Relaxed structures: Cr(110) on Al-ended Ti2AlN(0001) (211 MAX structure)

The metal film is strained to fit the substrate, and the learned potential PET-MAD placed it. DFT then relaxed the substrate's upper half and the film's two nearest planes, with the rest of the film rigid.

The strained film alone (48 Cr atoms), relaxed in r2SCAN+rVV10:
48
Lattice="4.4564 2.5729 0 -7.4273 12.8645 0 0 0 30.4051" pbc="T T F"
Cr 1.415 2.35 19.123
Cr -1.308 3.636 19.123
Cr 3.643 3.636 19.123
Cr 0.92 4.922 19.123
Cr -1.804 6.209 19.123
Cr 0.425 7.495 19.123
Cr -2.299 8.782 19.123
Cr -5.022 10.068 19.123
Cr -0.07 10.068 19.123
Cr -2.794 11.355 19.123
Cr -5.517 12.641 19.123
Cr -3.289 13.928 19.123
Cr 0.548 0.42 21.195
Cr 2.776 1.706 21.195
Cr 0.053 2.993 21.195
Cr 2.281 4.279 21.195
Cr -0.442 5.566 21.195
Cr -3.165 6.852 21.195
Cr 1.786 6.852 21.195
Cr -0.937 8.139 21.195
Cr -3.661 9.425 21.195
Cr -1.432 10.711 21.195
Cr -4.156 11.998 21.195
Cr -1.928 13.284 21.195
Cr 1.415 2.35 23.271
Cr -1.309 3.636 23.271
Cr 3.643 3.636 23.271
Cr 0.92 4.922 23.271
Cr -1.804 6.209 23.271
Cr 0.424 7.495 23.271
Cr -2.299 8.782 23.271
Cr -5.022 10.068 23.271
Cr -0.071 10.068 23.271
Cr -2.794 11.355 23.271
Cr -5.517 12.641 23.271
Cr -3.289 13.927 23.271
Cr 0.548 0.42 25.354
Cr 2.776 1.706 25.354
Cr 0.053 2.993 25.354
Cr 2.281 4.279 25.354
Cr -0.442 5.566 25.354
Cr -3.165 6.852 25.354
Cr 1.786 6.852 25.354
Cr -0.937 8.139 25.354
Cr -3.661 9.425 25.354
Cr -1.433 10.711 25.354
Cr -4.156 11.998 25.354
Cr -1.928 13.284 25.354

The substrate's slab alone (20 Al, 20 N and 40 Ti atoms), relaxed in r2SCAN+rVV10:
80
Lattice="4.4564 2.5729 0 -7.4273 12.8645 0 0 0 30.4051" pbc="T T F"
Ti -0.002 1.717 5.5
Ti 2.969 1.717 5.5
Ti -1.487 4.29 5.5
Ti 1.484 4.29 5.5
Ti -2.973 6.863 5.5
Ti -0.002 6.863 5.5
Ti -4.458 9.436 5.5
Ti -1.487 9.436 5.5
Ti -5.944 12.009 5.5
Ti -2.973 12.009 5.5
N 1.483 2.575 6.629
N 4.454 2.575 6.629
N -0.002 5.148 6.629
N 2.969 5.148 6.629
N -1.488 7.721 6.629
N 1.483 7.721 6.629
N -2.973 10.293 6.629
N -0.002 10.293 6.629
N -4.459 12.866 6.629
N -1.488 12.866 6.629
Ti 1.484 0.859 7.791
Ti -0.002 3.432 7.791
Ti 2.969 3.432 7.791
Ti -1.487 6.005 7.791
Ti 1.484 6.005 7.791
Ti -2.973 8.578 7.791
Ti -0.002 8.578 7.791
Ti -4.458 11.151 7.791
Ti -1.487 11.151 7.791
Ti -2.973 13.723 7.791
Al 0 1.715 10.035
Al 2.971 1.715 10.035
Al -1.485 4.288 10.035
Al 1.485 4.288 10.035
Al -2.971 6.861 10.035
Al 0 6.861 10.035
Al -4.456 9.434 10.035
Al -1.485 9.434 10.035
Al -5.942 12.007 10.035
Al -2.971 12.007 10.035
Ti 1.485 0.858 12.262
Ti -0.001 3.431 12.262
Ti 2.97 3.431 12.263
Ti -1.486 6.004 12.262
Ti 1.485 6.003 12.262
Ti -2.972 8.578 12.262
Ti 0 8.577 12.261
Ti -4.457 11.15 12.261
Ti -1.486 11.15 12.261
Ti -2.972 13.722 12.262
N 1.483 2.573 13.425
N 4.455 2.573 13.423
N -0.002 5.146 13.423
N 2.969 5.146 13.425
N -1.486 7.719 13.422
N 1.483 7.719 13.424
N -2.972 10.292 13.424
N -0.002 10.292 13.424
N -4.458 12.864 13.424
N -1.487 12.865 13.423
Ti -0.003 1.714 14.602
Ti 2.968 1.715 14.604
Ti -1.489 4.288 14.602
Ti 1.481 4.288 14.607
Ti -2.973 6.863 14.602
Ti -0.002 6.859 14.603
Ti -4.459 9.435 14.605
Ti -1.487 9.434 14.602
Ti -5.944 12.005 14.603
Ti -2.973 12.006 14.603
Al 1.485 0.857 16.821
Al -0.002 3.425 16.826
Al 2.967 3.423 16.826
Al -1.479 5.99 16.827
Al 1.487 6.006 16.824
Al -2.975 8.583 16.826
Al -0.016 8.568 16.82
Al -4.455 11.148 16.825
Al -1.481 11.151 16.825
Al -2.974 13.717 16.826
